Relaxed structures: Li2Mg3As2Se

In Li2Mg3As2Se, one Se atom in 4 was replaced by P, I or Bi. All runs used one cell of 32 atoms, in which the atoms and the lattice relaxed.

P substituting for Se in Li2Mg3As2Se (P4/mmm), 1 in 4, relaxed in PBEsol (VASP):
{"group": "I4/mmm", "cell": {"a": 7.662, "c": 20.101}, "sites": [["As", "16m", 0.2492, 0.2492, 0.3449], ["Li", "16n", 0, 0.249, 0.2493], ["Mg", "4e", 0, 0, 0.1227], ["Mg", "4e", 0, 0, 0.3731], ["Mg", "8g", 0, 0.5, 0.1278], ["Mg", "8h", 0.2396, 0.2396, 0], ["P", "2a", 0, 0, 0], ["Se", "2b", 0, 0, 0.5], ["Se", "4c", 0, 0.5, 0]]}

I substituting for Se in Li2Mg3As2Se (P4/mmm), 1 in 4, relaxed in PBEsol (VASP):
{"group": "I4/mmm", "cell": {"a": 7.853, "c": 19.484}, "sites": [["As", "16m", 0.2497, 0.2497, 0.152], ["I", "2a", 0, 0, 0], ["Li", "16n", 0, 0.2527, 0.2516], ["Mg", "4e", 0, 0, 0.1427], ["Mg", "4e", 0, 0, 0.3664], ["Mg", "8g", 0, 0.5, 0.1314], ["Mg", "8h", 0.2362, 0.2362, 0.5], ["Se", "2b", 0, 0, 0.5], ["Se", "4c", 0, 0.5, 0]]}

Bi substituting for Se in Li2Mg3As2Se (P4/mmm), 1 in 4, relaxed in PBEsol (VASP):
{"group": "I4/mmm", "cell": {"a": 7.809, "c": 19.875}, "sites": [["As", "16m", 0.2479, 0.2479, 0.3455], ["Bi", "2a", 0, 0, 0], ["Li", "16n", 0, 0.2508, 0.2498], ["Mg", "4e", 0, 0, 0.1371], ["Mg", "4e", 0, 0, 0.3681], ["Mg", "8g", 0, 0.5, 0.1294], ["Mg", "8h", 0.2426, 0.2426, 0.5], ["Se", "2b", 0, 0, 0.5], ["Se", "4c", 0, 0.5, 0]]}
